Relaxed point defects in Sc2Ge2O7 (Fd-3m)

Each is one defect in a periodic cell, named by the atoms that it adds and removes. Nearby atoms may have rearranged, and its site needn't be the most stable one. Unless it was free, the lattice is the bulk crystal's, which may come from another functional.

One O vacancy (Ge16O55Sc16, charge +1, atomic moments summing to 0.6 μB), loosely relaxed in r2SCAN:
87
Lattice="0 9.6072 0 -9.6072 0 0 0 0 9.6072" pbc="T T T"
Sc -9.594 0.011 0.008
Ge -4.766 0.015 0.014
Ge -7.191 7.236 0.024
Sc -2.398 7.217 0.016
O -1.176 3.601 0.78
O -6.031 8.538 0.883
O -8.332 1.2 1.198
O -1.595 1.2 1.199
O -3.581 3.207 1.184
O -8.397 4.032 1.154
O -6.377 6.003 1.199
O -3.601 6.004 1.2
O -0.811 6.003 1.2
O -8.396 7.974 1.245
O -3.578 8.8 1.212
O -6.032 3.467 1.516
O -1.174 8.406 1.619
Sc -9.594 2.388 2.389
Ge -4.767 2.385 2.384
Ge -7.191 4.77 2.374
Sc -2.395 4.794 2.385
Sc -4.787 7.186 2.437
Ge -0.009 7.168 2.414
Ge -2.375 9.597 2.409
Sc -7.363 9.488 2.518
O -3.581 1.185 3.204
O -8.404 5.965 3.187
O -6.031 1.517 3.468
O -7.986 3.55 3.549
O -1.176 0.781 3.6
O -4.02 3.587 3.585
O -1.196 3.586 3.585
O -5.998 5.552 3.577
O -1.207 6.393 3.608
O -8.828 8.37 3.637
O -6.014 8.358 3.648
O -3.188 8.398 3.609
O -8.398 1.155 4.034
O -3.611 6 4.01
Ge -7.191 2.375 4.77
Sc -2.396 2.388 4.793
Ge -4.804 4.791 4.79
Sc -0.003 4.789 4.788
Sc -7.196 7.174 4.839
Ge -2.403 7.197 4.809
Sc -4.783 9.571 4.813
Ge -0.01 9.592 4.838
O -5.998 3.579 5.55
O -1.207 8.398 5.614
O -6.378 1.199 6.003
O -3.601 1.2 6.001
O -0.811 1.199 6.004
O -8.404 3.189 5.964
O -3.611 4.01 5.999
O -8.431 6.004 6.004
O -5.614 6.002 6.003
O -1.617 6.003 6.003
O -3.612 7.996 6.006
O -8.405 8.818 6.04
O -1.206 3.609 6.392
O -6 8.425 6.454
Ge -7.192 0.023 7.235
Sc -2.398 0.013 7.213
Sc -4.785 2.435 7.187
Ge -0.009 2.415 7.167
Sc -7.194 4.839 7.172
Ge -2.403 4.81 7.196
Ge -4.805 7.215 7.215
Sc -0.008 7.215 7.217
O -8.396 1.244 7.971
O -3.612 6.006 7.996
O -1.174 1.618 8.406
O -8.828 3.638 8.368
O -6.012 3.647 8.358
O -3.187 3.609 8.396
O -1.206 5.614 8.397
O -6 6.454 8.425
O -4.022 8.42 8.419
O -1.198 8.421 8.422
O -6.031 0.881 8.536
O -7.987 8.457 8.457
O -3.579 1.214 8.798
O -8.404 6.04 8.818
Sc -7.362 2.518 9.487
Ge -2.375 2.409 9.596
Sc -4.781 4.815 9.569
Ge -0.01 4.838 9.592

One Ge vacancy (Ge15O56Sc16, charge -4), loosely relaxed in r2SCAN:
87
Lattice="0 9.6072 0 -9.6072 0 0 0 0 9.6072" pbc="T T T"
Sc -9.606 0 0
Ge -4.803 0 0
Ge -2.402 2.403 0
Sc -4.801 4.803 -0.001
Ge 0.001 4.804 0
Ge -7.203 7.204 0
Sc -2.416 7.189 0.01
O -1.166 3.569 0.793
O -6.036 8.439 0.794
O -3.635 3.177 1.146
O -6.428 5.971 1.146
O -8.405 1.203 1.202
O -5.587 1.215 1.215
O -1.601 1.2 1.2
O -8.391 4.019 1.215
O -3.613 5.993 1.168
O -0.793 6.036 1.169
O -8.406 8.006 1.201
O -3.57 8.813 1.169
O -5.988 3.619 1.643
O -1.199 8.406 1.602
Ge -2.402 -0.001 2.403
Ge -4.772 2.429 2.429
Sc -0.009 2.417 2.418
Ge -7.177 4.834 2.429
Ge -9.606 7.204 2.404
Sc -7.19 9.597 2.418
Sc -2.558 4.804 2.559
Sc -4.804 7.047 2.559
O -3.635 1.145 3.176
O -8.46 5.971 3.177
O -3.848 3.544 3.544
O -6.062 5.756 3.544
O -1.167 0.794 3.569
O -5.987 1.643 3.619
O -7.963 3.619 3.619
O -1.169 3.615 3.615
O -1.143 6.43 3.638
O -8.812 8.44 3.57
O -5.992 8.437 3.614
O -3.177 8.463 3.637
O -3.542 6.064 3.847
O -8.391 1.215 4.02
Sc -4.803 -0.001 4.804
Ge 0.001 0 4.804
Ge -7.177 2.43 4.835
Sc -2.56 2.559 4.804
Sc 0.001 4.803 4.805
Sc -7.045 7.046 4.802
Ge -2.428 7.178 4.772
O -1.214 8.392 5.588
O -6.063 3.544 5.759
O -6.429 1.144 5.97
O -3.614 1.169 5.992
O -0.793 1.168 6.037
O -8.462 3.177 5.97
O -8.435 5.993 5.993
O -1.643 5.988 5.989
O -3.618 7.963 5.988
O -8.439 8.814 6.038
O -3.543 3.848 6.064
O -5.757 6.063 6.064
O -1.143 3.637 6.431
O -5.97 8.462 6.431
Sc -4.804 2.559 7.048
Sc -7.047 4.802 7.049
Ge -7.203 0 7.204
Sc -2.416 0.01 7.189
Ge -9.606 2.403 7.205
Ge -2.428 4.772 7.178
Sc -9.595 7.191 7.19
Ge -4.834 7.178 7.178
O -8.406 1.2 8.005
O -3.618 5.988 7.963
O -6.036 0.794 8.439
O -1.199 1.602 8.407
O -8.812 3.571 8.439
O -5.991 3.614 8.44
O -1.214 5.589 8.392
O -8.004 8.407 8.407
O -4.018 8.392 8.392
O -1.202 8.405 8.405
O -3.177 3.637 8.462
O -5.97 6.429 8.462
O -3.569 1.168 8.814
O -8.438 6.037 8.814
Sc -7.188 2.418 9.599

One Ge vacancy (Ge15O56Sc16, charge -3, atomic moments summing to 0.9 μB), loosely relaxed in r2SCAN:
87
Lattice="0 9.6072 0 -9.6072 0 0 0 0 9.6072" pbc="T T T"
Ge -4.803 0 0
Sc 0.001 0 0
Ge -2.398 2.399 0.001
Ge -9.606 4.803 0
Sc -4.802 4.804 -0.001
Ge -7.207 7.208 0
Sc -2.41 7.195 0.012
O -1.17 3.573 0.791
O -6.033 8.436 0.792
O -8.405 1.201 1.2
O -5.586 1.217 1.218
O -1.601 1.199 1.202
O -3.626 3.182 1.155
O -8.39 4.018 1.216
O -6.426 5.979 1.152
O -3.61 5.996 1.164
O -0.791 6.031 1.172
O -8.406 8.006 1.202
O -3.576 8.814 1.173
O -1.202 8.404 1.601
O -5.978 3.629 1.651
Ge -4.777 2.43 2.43
Sc -0.012 2.409 2.41
Ge -7.18 4.83 2.426
Ge -0.002 7.205 2.4
Sc -7.197 9.595 2.41
Ge -2.401 9.604 2.401
Sc -2.528 4.792 2.523
Sc -4.817 7.076 2.522
O -3.625 1.155 3.186
O -8.454 5.98 3.184
O -6.062 5.779 3.541
O -1.172 0.789 3.575
O -5.975 1.65 3.63
O -7.956 3.631 3.629
O -3.83 3.553 3.551
O -1.16 3.609 3.612
O -1.166 6.42 3.623
O -8.817 8.434 3.575
O -5.998 8.445 3.611
O -3.188 8.439 3.622
O -3.558 6.049 3.832
O -8.388 1.218 4.022
Ge -9.606 -0.001 4.804
Sc -4.803 -0.001 4.804
Ge -7.175 2.431 4.825
Sc -2.528 2.529 4.804
Sc 0.001 4.804 4.804
Sc -7.074 7.074 4.803
Ge -2.43 7.176 4.782
O -1.217 8.389 5.586
O -6.048 3.558 5.776
O -6.418 1.168 5.985
O -3.607 1.16 5.996
O -0.788 1.172 6.033
O -8.438 3.188 5.985
O -8.445 5.998 5.996
O -1.65 5.976 5.978
O -3.63 7.956 5.978
O -8.433 8.818 6.033
O -3.545 3.827 6.064
O -5.777 6.059 6.063
O -1.151 3.627 6.424
O -5.979 8.454 6.423
Sc -4.791 2.528 7.084
Sc -7.075 4.817 7.084
Ge -7.204 0.002 7.206
Sc -2.408 0.012 7.198
Ge -9.603 2.401 7.207
Ge -2.426 4.778 7.181
Sc -9.593 7.199 7.197
Ge -4.83 7.179 7.18
O -8.403 1.202 8.007
O -3.628 5.978 7.956
O -6.03 0.793 8.435
O -1.199 1.602 8.405
O -8.813 3.577 8.434
O -5.995 3.611 8.443
O -1.215 5.589 8.391
O -8.006 8.407 8.405
O -4.018 8.39 8.39
O -1.2 8.406 8.407
O -3.18 3.628 8.454
O -5.978 6.426 8.454
O -3.573 1.171 8.816
O -8.435 6.033 8.815
Sc -7.193 2.412 9.596

One interstitial Sc atom (Ge16O56Sc17, charge +3), loosely relaxed in r2SCAN:
89
Lattice="0 9.6072 0 -9.6072 0 0 0 0 9.6072" pbc="T T T"
Ge -2.425 2.475 0.023
Ge -7.131 7.181 0.023
Sc -7.2 2.408 0.064
O -1.234 3.72 0.733
O -5.887 8.372 0.733
O -0.678 6.098 1.105
O -3.508 8.929 1.105
O -8.41 1.196 1.24
O -5.617 1.154 1.186
O -8.452 3.989 1.184
O -3.555 6.05 1.153
O -1.623 1.333 1.252
O -3.695 3.298 1.295
O -6.307 5.911 1.294
O -8.273 7.983 1.252
O -1.115 8.491 1.539
O -6.15 3.456 1.81
Sc -1.971 4.956 2.246
Sc -4.649 7.635 2.246
Sc -4.748 4.857 2.348
Ge -2.327 0.045 2.38
Ge -9.561 7.279 2.38
Ge -4.853 2.205 2.453
Sc -0.019 2.314 2.494
Ge -7.401 4.752 2.451
Sc -7.291 9.586 2.493
O -3.587 1.153 3.215
O -8.452 6.019 3.214
O -1.234 6.468 3.485
O -3.135 8.37 3.483
O -1.187 0.798 3.62
O -1.255 3.617 3.587
O -8.808 8.419 3.621
O -5.989 8.351 3.587
O -6.055 1.484 3.654
O -4.211 3.456 3.749
O -8.123 3.551 3.653
O -6.15 5.396 3.748
O -3.696 5.91 3.906
O -8.433 1.173 4.049
Ge -2.425 7.18 4.729
Ge -7.237 2.37 4.835
Sc -2.466 2.407 4.797
Sc -7.199 7.139 4.796
Ge -0.025 9.581 4.838
Sc -0.02 4.712 4.888
Sc -4.897 9.587 4.89
Ge -4.854 4.753 4.999
O -1.233 8.373 5.571
O -6.055 3.552 5.72
O -1.623 5.952 5.871
O -3.654 7.983 5.871
O -6.45 1.173 6.032
O -3.642 1.197 6.008
O -0.82 1.171 6.034
O -8.434 3.157 6.031
O -8.41 5.964 6.008
O -8.436 8.787 6.034
O -3.588 3.99 6.052
O -5.617 6.019 6.051
O -1.188 3.584 6.405
O -6.023 8.419 6.406
Sc -2.36 0.046 7.156
Sc -4.896 2.316 7.225
Ge -0.025 2.367 7.23
Sc -7.292 4.71 7.225
Ge -2.327 4.824 7.16
Sc -9.56 7.247 7.157
Ge -4.782 7.28 7.159
Ge -7.24 9.581 7.231
O -3.508 6.099 7.883
O -8.436 1.171 8.026
O -1.114 5.665 8.32
O -3.942 8.492 8.319
O -6.023 0.799 8.393
O -1.234 1.631 8.438
O -8.808 3.584 8.392
O -3.137 3.721 8.441
O -5.886 6.471 8.441
O -7.976 8.373 8.439
O -1.152 8.454 8.357
O -5.989 3.617 8.46
O -3.655 1.335 8.83
O -8.272 5.952 8.828
Sc -4.65 4.958 9.176
Ge -4.782 0.046 9.532
Ge -9.561 4.824 9.532
Sc -2.314 7.293 9.519
Sc -9.56 0.047 9.565

One interstitial Sc atom (Ge16O56Sc17, charge +2, atomic moments summing to 0.9 μB), loosely relaxed in r2SCAN:
89
Lattice="0 9.6072 0 -9.6072 0 0 0 0 9.6072" pbc="T T T"
Ge -2.428 2.47 0.028
Ge -7.136 7.176 0.029
Sc -7.189 2.419 0.078
O -1.224 3.698 0.729
O -5.903 8.382 0.731
O -3.548 6.08 1.107
O -0.683 6.11 1.094
O -3.504 8.925 1.102
O -5.619 1.147 1.189
O -8.409 1.198 1.236
O -1.616 1.319 1.246
O -8.448 3.991 1.189
O -8.284 7.988 1.249
O -3.698 3.253 1.267
O -6.33 5.916 1.277
O -1.114 8.492 1.551
O -6.14 3.459 1.798
Sc -4.663 7.6 2.246
Sc -4.697 4.882 2.337
Sc -2.035 4.937 2.256
Ge -2.333 0.042 2.381
Ge -4.851 2.22 2.444
Ge -7.371 4.756 2.444
Ge -9.567 7.264 2.38
Sc -0.025 2.336 2.48
Sc -7.283 9.584 2.482
O -3.592 1.153 3.211
O -8.444 6.015 3.21
O -1.229 6.468 3.501
O -3.142 8.373 3.491
O -1.189 0.799 3.619
O -8.11 3.556 3.648
O -1.249 3.591 3.611
O -8.808 8.415 3.618
O -6.003 8.358 3.596
O -6.053 1.491 3.65
O -4.201 3.449 3.762
O -6.144 5.409 3.754
O -8.433 1.174 4.047
O -3.693 5.933 3.968
Ge -2.427 7.178 4.735
Ge -7.237 2.372 4.832
Sc -2.473 2.412 4.791
Sc -7.193 7.13 4.787
Ge -0.023 9.583 4.834
Sc -0.026 4.725 4.864
Sc -4.886 9.585 4.874
Ge -4.85 4.759 5
O -1.233 8.376 5.569
O -6.055 3.553 5.718
O -1.613 5.96 5.886
O -3.647 7.996 5.884
O -6.45 1.175 6.03
O -3.645 1.195 6.009
O -0.818 1.168 6.036
O -8.433 3.158 6.03
O -8.411 5.965 6.007
O -8.437 8.787 6.035
O -3.592 3.99 6.062
O -5.62 6.016 6.065
O -1.187 3.584 6.403
O -6.023 8.421 6.402
Sc -2.362 0.041 7.161
Sc -4.889 2.319 7.226
Ge -0.023 2.368 7.229
Sc -7.292 4.717 7.225
Ge -2.324 4.823 7.161
Sc -9.565 7.243 7.162
Ge -4.783 7.283 7.16
Ge -7.24 9.583 7.229
O -3.512 6.095 7.884
O -8.436 1.171 8.027
O -1.114 5.653 8.319
O -3.952 8.492 8.32
O -1.147 8.461 8.348
O -6.023 0.802 8.393
O -1.235 1.634 8.434
O -8.807 3.585 8.395
O -3.142 3.717 8.438
O -5.893 6.469 8.435
O -7.972 8.372 8.437
O -5.99 3.619 8.454
O -3.65 1.323 8.818
O -8.282 5.955 8.822
Sc -4.652 4.96 9.188
Ge -4.782 0.043 9.538
Ge -9.566 4.825 9.546
Sc -2.307 7.282 9.544
Sc -9.566 0.042 9.568

One interstitial Ge atom (Ge17O56Sc16, charge +4), loosely relaxed in r2SCAN:
89
Lattice="0 9.6072 0 -9.6072 0 0 0 0 9.6072" pbc="T T T"
Ge -0.039 4.778 0.027
Ge -4.831 9.569 0.039
O -1.376 3.533 0.668
O -6.035 8.357 0.791
O -3.679 3.036 1.039
O -1.737 1.203 1.097
O -8.404 1.143 1.199
O -6.446 5.983 1.19
O -3.661 6.012 1.184
O -8.409 7.969 1.192
O -5.626 1.135 1.266
O -8.511 3.976 1.288
O -0.829 5.952 1.267
O -3.645 8.801 1.267
O -6.099 3.582 1.549
O -1.196 8.368 1.556
Ge -2.274 2.614 2.12
Sc -4.929 7.206 2.347
Ge -4.961 2.438 2.388
Ge -7.23 4.817 2.399
Ge -9.586 7.207 2.397
Sc -7.194 9.487 2.35
Ge -2.357 9.487 2.402
Sc -9.174 2.34 2.604
Sc -2.439 5.284 2.589
O -3.35 1.474 3.055
O -8.455 5.962 3.221
O -4.033 3.791 3.344
O -1.041 0.782 3.423
O -1.294 3.526 3.364
O -6.028 5.614 3.591
O -8.785 8.392 3.594
O -6.006 8.399 3.625
O -5.838 1.603 3.722
O -7.904 3.591 3.664
O -1.209 6.538 3.653
O -3.196 8.592 3.728
O -8.241 1.166 4.032
O -3.64 6.184 4.016
Ge -9.562 0.007 4.774
Ge -4.783 4.842 4.752
Sc -7.2 7.204 4.817
Ge -7.088 2.401 4.874
Sc -9.54 4.865 4.865
Ge -2.401 7.33 4.87
Sc -4.866 9.537 4.932
Sc -2.317 2.442 5.056
O -5.862 3.574 5.616
O -1.219 8.532 5.631
O -0.663 1.367 5.813
O -3.405 4.132 5.757
O -3.59 1.203 5.998
O -8.298 3.238 6.046
O -8.402 6.001 6.012
O -5.593 5.99 5.996
O -1.56 6.1 6.024
O -8.408 8.803 6.003
O -6.392 1.173 6.069
O -3.623 8.016 6.072
O -1.122 3.668 6.395
O -6.014 8.388 6.438
Ge -2.393 4.859 7.144
Sc -4.916 2.278 7.237
Ge -9.541 2.408 7.168
Sc -7.171 4.8 7.199
Ge -4.832 7.17 7.222
Sc -0.004 7.221 7.203
Sc -2.508 9.492 7.24
Ge -7.23 9.57 7.226
O -8.418 1.174 7.994
O -3.623 5.978 7.983
O -1.219 1.523 8.224
O -3.284 3.563 8.18
O -6.039 3.571 8.408
O -1.251 5.561 8.446
O -6.029 6.37 8.408
O -8.03 8.376 8.413
O -1.221 8.372 8.411
O -6.046 0.755 8.455
O -8.859 3.543 8.474
O -4.039 8.349 8.458
O -3.662 1.121 8.72
O -8.443 5.962 8.83
Ge -2.445 2.366 9.215
Sc -2.43 7.144 9.546
Sc -7.274 2.373 9.557
Sc -4.884 4.845 9.558
Ge -7.244 7.158 9.589
Sc -9.55 9.524 9.56

One interstitial Ge atom (Ge17O56Sc16, charge +2), relaxed in r2SCAN:
89
Lattice="0 9.6072 0 -9.6072 0 0 0 0 9.6072" pbc="T T T"
Ge -0.036 4.769 0.015
O -1.295 3.508 0.525
O -6.038 8.372 0.772
O -1.836 1.086 1.014
O -3.721 2.968 1.01
O -5.701 1.145 1.183
O -8.484 1.207 1.224
O -3.597 5.926 1.224
O -6.421 6 1.184
O -8.411 7.99 1.184
O -3.659 8.711 1.185
O -8.495 4.018 1.299
O -0.789 5.918 1.299
O -6.073 3.605 1.544
O -1.199 8.341 1.546
Ge -2.347 2.464 2.21
Sc -4.873 7.162 2.348
Sc -7.248 9.538 2.347
Ge -4.999 2.387 2.362
Ge -7.202 4.842 2.399
Ge -9.569 7.21 2.399
Ge -2.416 9.417 2.363
Sc -9.333 2.514 2.631
Sc -2.291 5.08 2.631
O -3.603 1.203 2.955
O -8.375 6.037 3.247
O -1.18 0.753 3.463
O -4.057 3.627 3.458
O -5.976 1.571 3.65
O -5.961 5.615 3.57
O -6.001 8.41 3.576
O -8.797 8.452 3.569
O -7.86 3.638 3.654
O -1.166 6.551 3.655
O -3.233 8.438 3.651
O -0.991 3.811 3.854
O -8.371 1.253 4.025
O -3.552 6.042 4.024
Ge -9.606 0.032 4.763
Ge -4.772 4.805 4.762
Sc -7.163 7.248 4.832
Sc -4.817 9.595 4.804
Ge -7.141 2.415 4.856
Sc -9.471 4.942 4.911
Ge -2.389 7.271 4.857
Sc -2.232 2.568 5.033
O -5.887 3.566 5.607
O -1.237 8.524 5.607
O -3.575 1.228 5.925
O -0.701 1.352 5.864
O -3.449 4.102 5.859
O -6.404 1.185 6.027
O -8.318 3.262 6.047
O -5.564 5.99 5.977
O -1.542 6.092 6.047
O -3.618 8.007 6.028
O -8.42 8.846 5.977
O -8.307 6.103 6.11
O -6.014 8.396 6.397
O -1.142 3.661 6.534
Sc -4.885 2.318 7.169
Ge -9.537 2.418 7.194
Ge -2.386 4.873 7.193
Ge -4.831 7.179 7.194
Sc -2.482 9.526 7.168
Ge -7.231 9.58 7.194
Sc -7.18 4.817 7.262
Sc -9.593 7.229 7.265
O -8.406 1.188 7.998
O -3.617 6.002 7.997
O -1.204 1.507 8.248
O -3.296 3.597 8.245
O -6.046 0.755 8.404
O -6.014 3.555 8.409
O -6.026 6.379 8.393
O -8.03 8.386 8.393
O -4.049 8.362 8.406
O -1.248 8.396 8.41
O -8.778 3.581 8.451
O -1.225 5.632 8.451
O -3.67 1.13 8.657
O -8.434 5.979 8.854
Ge -2.446 2.358 9.243
Sc -7.258 2.346 9.561
Sc -4.816 4.772 9.584
Ge -7.229 7.182 9.587
Sc -2.46 7.154 9.561
Ge -4.844 9.566 9.592
Sc -0.032 9.596 9.585

One interstitial Ge atom (Ge17O56Sc16, charge +3, atomic moments summing to 0.9 μB), loosely relaxed in r2SCAN:
89
Lattice="0 9.6072 0 -9.6072 0 0 0 0 9.6072" pbc="T T T"
Ge -0.051 4.787 0.007
Ge -4.826 9.554 0.03
O -1.404 3.595 0.514
O -6.023 8.341 0.789
O -3.789 2.995 0.919
O -1.737 1.28 1.134
O -8.423 1.155 1.218
O -6.446 5.968 1.191
O -3.649 6 1.192
O -0.84 5.98 1.25
O -8.402 7.971 1.196
O -5.657 1.109 1.256
O -8.556 3.987 1.299
O -3.634 8.814 1.265
O -6.142 3.56 1.536
O -1.185 8.427 1.567
Ge -2.367 2.751 2.099
Sc -4.927 7.191 2.348
Ge -4.983 2.418 2.363
Ge -7.248 4.813 2.4
Ge -9.594 7.223 2.393
Sc -7.202 9.494 2.355
Ge -2.368 9.557 2.401
Sc -9.227 2.362 2.642
Sc -2.414 5.252 2.622
O -3.395 1.488 3.039
O -8.46 5.974 3.22
O -4.102 3.816 3.297
O -1.079 0.81 3.491
O -1.108 3.602 3.625
O -6.045 5.62 3.598
O -1.205 6.572 3.647
O -8.788 8.405 3.593
O -6.007 8.395 3.622
O -5.858 1.588 3.709
O -7.875 3.583 3.656
O -3.191 8.613 3.724
O -8.263 1.171 4.042
O -3.651 6.192 4.005
Ge -4.784 4.837 4.746
Ge -9.559 0.001 4.79
Sc -7.201 7.188 4.815
Ge -7.092 2.398 4.87
Sc -9.568 4.858 4.856
Ge -2.404 7.331 4.855
Sc -4.856 9.535 4.923
Sc -2.238 2.424 5.051
O -5.854 3.561 5.617
O -1.213 8.514 5.638
O -3.38 4.126 5.708
O -0.655 1.328 5.873
O -3.573 1.191 5.984
O -8.296 3.225 6.047
O -8.383 6.006 6.035
O -5.582 5.98 5.996
O -1.562 6.083 5.997
O -8.4 8.797 6.005
O -6.392 1.163 6.06
O -3.615 8.005 6.073
O -6.004 8.38 6.437
O -1.117 3.647 6.456
Ge -2.394 4.846 7.128
Sc -4.905 2.262 7.225
Ge -9.525 2.405 7.193
Sc -7.174 4.788 7.207
Ge -4.826 7.156 7.225
Sc -0.005 7.19 7.224
Sc -2.481 9.487 7.227
Ge -7.222 9.561 7.225
O -8.398 1.173 8.008
O -3.623 5.95 7.982
O -3.293 3.524 8.123
O -1.194 1.498 8.263
O -6.031 0.74 8.445
O -6.03 3.553 8.404
O -1.228 5.606 8.4
O -6.032 6.36 8.402
O -8.024 8.375 8.417
O -1.214 8.372 8.42
O -8.815 3.559 8.466
O -4.034 8.319 8.465
O -3.64 1.082 8.694
O -8.44 5.967 8.84
Ge -2.456 2.353 9.212
Sc -7.27 2.371 9.572
Sc -4.862 4.802 9.566
Sc -2.426 7.145 9.556
Ge -7.234 7.154 9.592
Sc -9.554 9.543 9.562

One interstitial Ge atom (Ge17O56Sc16, charge +1, atomic moments summing to 0.8 μB), loosely relaxed in r2SCAN:
89
Lattice="0 9.6072 0 -9.6072 0 0 0 0 9.6072" pbc="T T T"
Sc -7.282 2.363 0.006
Sc -2.442 7.129 0.007
Ge -4.864 9.547 0.051
O -1.324 3.478 0.199
O -6.067 8.345 0.801
O -1.822 1.062 0.881
O -3.742 2.983 0.882
O -8.45 1.148 1.221
O -6.457 5.97 1.199
O -3.655 5.96 1.221
O -8.441 7.954 1.199
O -5.64 1.12 1.279
O -8.53 3.958 1.287
O -0.846 5.881 1.288
O -3.685 8.771 1.28
O -6.078 3.561 1.568
O -1.243 8.332 1.568
Ge -1.998 2.804 1.942
Ge -4.836 2.421 2.36
Ge -7.225 4.8 2.404
Sc -4.927 7.16 2.355
Ge -0.003 7.185 2.404
Sc -7.251 9.483 2.355
Ge -2.383 9.574 2.36
Sc -9.236 2.382 2.723
Sc -2.422 5.177 2.724
O -3.334 1.469 3.01
O -8.443 5.967 3.215
O -1.003 0.735 3.388
O -4.069 3.801 3.388
O -6.034 5.637 3.601
O -8.774 8.377 3.601
O -6.003 8.408 3.614
O -5.78 1.633 3.73
O -7.83 3.621 3.698
O -1.183 6.581 3.699
O -3.172 8.632 3.73
O -1.054 3.751 3.86
O -8.186 1.13 4.036
O -3.675 6.226 4.036
Ge -9.562 0.015 4.766
Ge -4.79 4.85 4.766
Ge -7.06 2.402 4.865
Sc -9.511 4.9 4.889
Sc -7.183 7.229 4.857
Ge -2.402 7.351 4.865
Sc -4.821 9.591 4.852
Sc -2.277 2.528 4.974
O -0.612 1.439 5.727
O -5.838 3.568 5.655
O -3.365 4.193 5.727
O -1.236 8.573 5.655
O -3.584 1.219 5.966
O -8.273 3.235 6.049
O -5.594 5.992 6.003
O -1.569 6.139 6.05
O -8.419 8.817 6.003
O -6.401 1.166 6.077
O -8.343 6.069 6.103
O -3.638 8.01 6.077
O -1.12 3.684 6.524
O -6.023 8.388 6.451
Sc -4.946 2.255 7.221
Ge -9.543 2.41 7.16
Ge -2.394 4.869 7.16
Ge -4.849 7.155 7.237
Sc -2.549 9.465 7.222
Ge -7.256 9.562 7.236
Sc -7.203 4.781 7.256
Sc -0.023 7.209 7.256
O -8.455 1.169 8.009
O -3.635 5.957 8.009
O -1.279 1.445 8.101
O -3.359 3.525 8.101
O -6.045 3.536 8.432
O -8.757 3.578 8.422
O -1.227 5.654 8.422
O -6.05 6.359 8.412
O -8.053 8.362 8.413
O -1.268 8.366 8.433
O -6.101 0.731 8.482
O -4.073 8.31 8.482
O -3.739 1.065 8.624
O -8.449 5.963 8.86
Ge -2.516 2.289 9.135
Sc -4.81 4.727 9.585
Ge -0.045 4.759 9.596
Ge -7.255 7.156 9.599
Sc -0.077 9.602 9.585

O in place of one Sc atom (Ge16O57Sc15, charge +1, atomic moments summing to 1.7 μB), loosely relaxed in r2SCAN:
88
Lattice="0 9.6072 0 -9.6072 0 0 0 0 9.6072" pbc="T T T"
Ge -4.832 0.003 0.005
Ge -2.47 2.428 0.015
Ge -9.605 4.775 0.007
Ge -7.178 7.136 0.017
Sc -2.314 7.296 0.031
Sc -7.061 2.55 0.114
O -8.501 1.106 0.836
O -1.223 3.597 0.798
O -6.011 8.387 0.798
O -5.655 1.203 1.23
O -3.655 3.226 1.215
O -8.407 3.952 1.235
O -6.382 5.953 1.219
O -3.577 6.032 1.201
O -0.773 5.994 1.201
O -3.615 8.835 1.202
O -1.721 1.28 1.268
O -8.328 7.886 1.267
O -6.042 3.567 1.681
O -1.263 8.345 1.692
Sc -0.172 2.347 2.349
Sc -7.259 9.437 2.349
Ge -2.427 0.002 2.411
Ge -4.811 2.39 2.441
Ge -7.218 4.796 2.445
Sc -2.432 4.821 2.418
Ge -9.606 7.182 2.409
Sc -4.786 7.176 2.421
O -3.618 1.192 3.22
O -8.416 5.991 3.221
O -1.212 0.795 3.594
O -4.007 3.603 3.621
O -1.211 3.583 3.578
O -6.005 5.601 3.624
O -1.207 6.386 3.606
O -8.812 8.397 3.593
O -6.026 8.397 3.579
O -3.221 8.4 3.606
O -5.968 1.605 3.672
O -8.004 3.643 3.68
O -8.408 1.2 3.886
O -3.606 6.002 4.017
Ge -9.596 0.011 4.783
Sc -4.786 0.013 4.765
Ge -7.222 2.384 4.794
Sc -2.433 2.418 4.817
Sc -9.603 4.831 4.762
Ge -4.807 4.799 4.821
Sc -7.189 7.172 4.818
Ge -2.396 7.213 4.807
O -6.011 3.591 5.614
O -1.185 8.421 5.557
O -3.62 1.204 6
O -0.759 1.214 6.001
O -3.608 4.011 6.023
O -8.403 5.984 6.001
O -5.594 5.993 6.027
O -1.612 6.023 6.004
O -3.584 7.995 6.006
O -8.392 8.847 6.001
O -6.472 1.21 6.053
O -8.384 3.124 6.067
O -1.213 3.644 6.36
O -5.965 8.387 6.361
Sc -4.817 2.405 7.184
Ge -0.083 2.471 7.191
Sc -7.202 4.784 7.181
Ge -2.394 4.832 7.204
Ge -4.774 7.211 7.205
Sc -0.022 7.221 7.236
Ge -7.134 9.523 7.188
Sc -2.382 9.587 7.236
O -3.578 6.027 8
O -8.472 1.132 8.119
O -1.356 1.727 8.309
O -7.879 8.251 8.309
O -1.264 8.342 8.317
O -6.066 0.785 8.43
O -8.822 3.538 8.436
O -5.983 3.623 8.423
O -3.214 3.654 8.421
O -1.16 5.567 8.394
O -5.952 6.393 8.424
O -4.039 8.445 8.396
O -3.681 1.25 8.838
O -8.356 5.925 8.839
O -9.078 0.52 9.27
Sc -4.725 4.881 9.542
